Relaxed structures from a DFT study of SiCH3 adsorbed on Si-terminated Mo3Si(110)

They can include metastable forms and reference structures, such as a clean host or a free molecule. Learned potentials proposed many of the starting structures, and made any amorphous part.

A slab (CH3Mo48Si25), relaxed in rev-vdW-DF2 with the first 32 atoms held:
77
Lattice="11.9807 0 0 -3.9936 11.2955 0 0 0 22.5" pbc="T T F"
Si 5.99 0 6
Si 9.984 1.412 6
Si 1.997 2.824 6
Si 5.99 4.236 6
Si -1.997 5.648 6
Si 1.997 7.06 6
Si 5.99 8.472 6
Si -1.997 9.884 6
Mo 0.499 0.706 6.865
Mo 3.494 0.706 6.865
Mo -0.499 3.53 6.865
Mo 8.486 3.53 6.865
Mo 4.493 6.354 6.865
Mo 7.488 6.354 6.865
Mo 0.499 9.178 6.865
Mo 3.494 9.178 6.865
Mo 7.987 0.706 7.729
Mo 5.99 2.118 7.729
Mo 3.994 3.53 7.729
Mo 1.997 4.942 7.729
Mo 0 6.354 7.729
Mo -1.997 7.766 7.729
Mo 7.987 9.178 7.729
Mo 5.99 10.589 7.729
Mo 1.498 2.118 8.594
Mo 10.483 2.118 8.594
Mo 6.489 4.942 8.594
Mo 9.485 4.942 8.594
Mo 2.496 7.766 8.594
Mo 5.491 7.766 8.594
Mo -1.498 10.589 8.594
Mo 1.498 10.589 8.594
Si 0.013 0.007 9.438
Si 3.985 1.394 9.436
Si 7.99 2.839 9.438
Si -0.006 4.227 9.427
Si 4.004 5.654 9.431
Si 7.973 7.046 9.436
Si 0.003 8.484 9.432
Si 3.974 9.855 9.456
Mo 9.446 0.651 10.272
Mo 6.559 0.776 10.336
Mo 5.43 3.44 10.318
Mo 2.563 3.601 10.318
Mo 1.436 6.267 10.337
Mo -1.453 6.441 10.318
Mo -2.56 9.09 10.318
Mo 6.532 9.266 10.337
Mo 1.989 0.704 11.165
Mo 0.008 2.127 11.156
Mo 9.99 3.54 11.156
Mo 7.988 4.934 11.165
Mo 5.996 6.336 11.159
Mo 3.994 7.723 11.156
Mo 1.959 9.164 11.158
Mo -0.017 10.589 11.16
Mo 4.447 2.046 12.113
Mo 7.55 2.195 12.09
Mo 0.425 4.837 12.087
Mo 3.543 4.972 12.103
Mo 8.434 7.699 12.113
Mo -0.487 7.822 12.103
Mo 4.47 10.558 12.082
Mo 7.54 10.674 12.09
Si 6.038 0.067 12.717
Si 9.953 1.368 12.67
Si 2.045 2.88 12.697
Si 5.947 4.16 12.695
Si -1.96 5.712 12.697
Si 1.914 6.943 12.718
Si 6.037 8.538 12.718
Si -2.054 9.818 12.695
Si 3.302 8.888 13.447
C 3.127 8.645 15.315
H 3.496 7.652 15.607
H 2.071 8.731 15.607
H 3.712 9.419 15.832

A slab (CH3Mo48Si25), relaxed in rev-vdW-DF2 with the first 32 atoms held:
77
Lattice="11.9807 0 0 -3.9936 11.2955 0 0 0 22.5" pbc="T T F"
Si 5.99 0 6
Si 9.984 1.412 6
Si 1.997 2.824 6
Si 5.99 4.236 6
Si -1.997 5.648 6
Si 1.997 7.06 6
Si 5.99 8.472 6
Si -1.997 9.884 6
Mo 0.499 0.706 6.865
Mo 3.494 0.706 6.865
Mo -0.499 3.53 6.865
Mo 8.486 3.53 6.865
Mo 4.493 6.354 6.865
Mo 7.488 6.354 6.865
Mo 0.499 9.178 6.865
Mo 3.494 9.178 6.865
Mo 7.987 0.706 7.729
Mo 5.99 2.118 7.729
Mo 3.994 3.53 7.729
Mo 1.997 4.942 7.729
Mo 0 6.354 7.729
Mo -1.997 7.766 7.729
Mo 7.987 9.178 7.729
Mo 5.99 10.589 7.729
Mo 1.498 2.118 8.594
Mo 10.483 2.118 8.594
Mo 6.489 4.942 8.594
Mo 9.485 4.942 8.594
Mo 2.496 7.766 8.594
Mo 5.491 7.766 8.594
Mo -1.498 10.589 8.594
Mo 1.498 10.589 8.594
Si 0.005 0.013 9.439
Si 3.989 1.399 9.439
Si 7.995 2.827 9.423
Si -0.008 4.222 9.434
Si 4.004 5.658 9.436
Si 7.976 7.049 9.436
Si 0.009 8.485 9.434
Si 3.985 9.879 9.422
Mo 9.43 0.626 10.336
Mo 6.545 0.785 10.338
Mo 5.439 3.444 10.322
Mo 2.558 3.613 10.318
Mo 1.436 6.264 10.318
Mo -1.436 6.443 10.318
Mo -2.558 9.095 10.318
Mo 6.542 9.264 10.322
Mo 9.984 3.531 11.143
Mo 1.997 9.176 11.143
Mo 1.997 0.706 11.161
Mo 0.009 2.128 11.155
Mo 7.991 4.955 11.159
Mo 5.99 6.354 11.158
Mo 3.99 7.752 11.159
Mo -0.009 10.579 11.155
Mo 4.433 2.052 12.102
Mo 7.586 2.272 12.112
Mo 0.453 4.88 12.11
Mo 3.546 5.002 12.108
Mo 8.435 7.705 12.108
Mo -0.453 7.828 12.11
Mo 4.397 10.436 12.112
Mo 7.547 10.656 12.104
Si 5.995 0.056 12.718
Si 9.975 1.353 12.715
Si 2.043 2.891 12.691
Si 5.947 4.181 12.706
Si -1.949 5.713 12.684
Si 1.949 6.995 12.684
Si 6.034 8.525 12.706
Si -2.044 9.816 12.691
Si 7.977 0.701 14.04
C 7.971 0.704 15.923
H 8.983 0.928 16.288
H 7.283 1.475 16.296
H 3.671 11.018 16.308
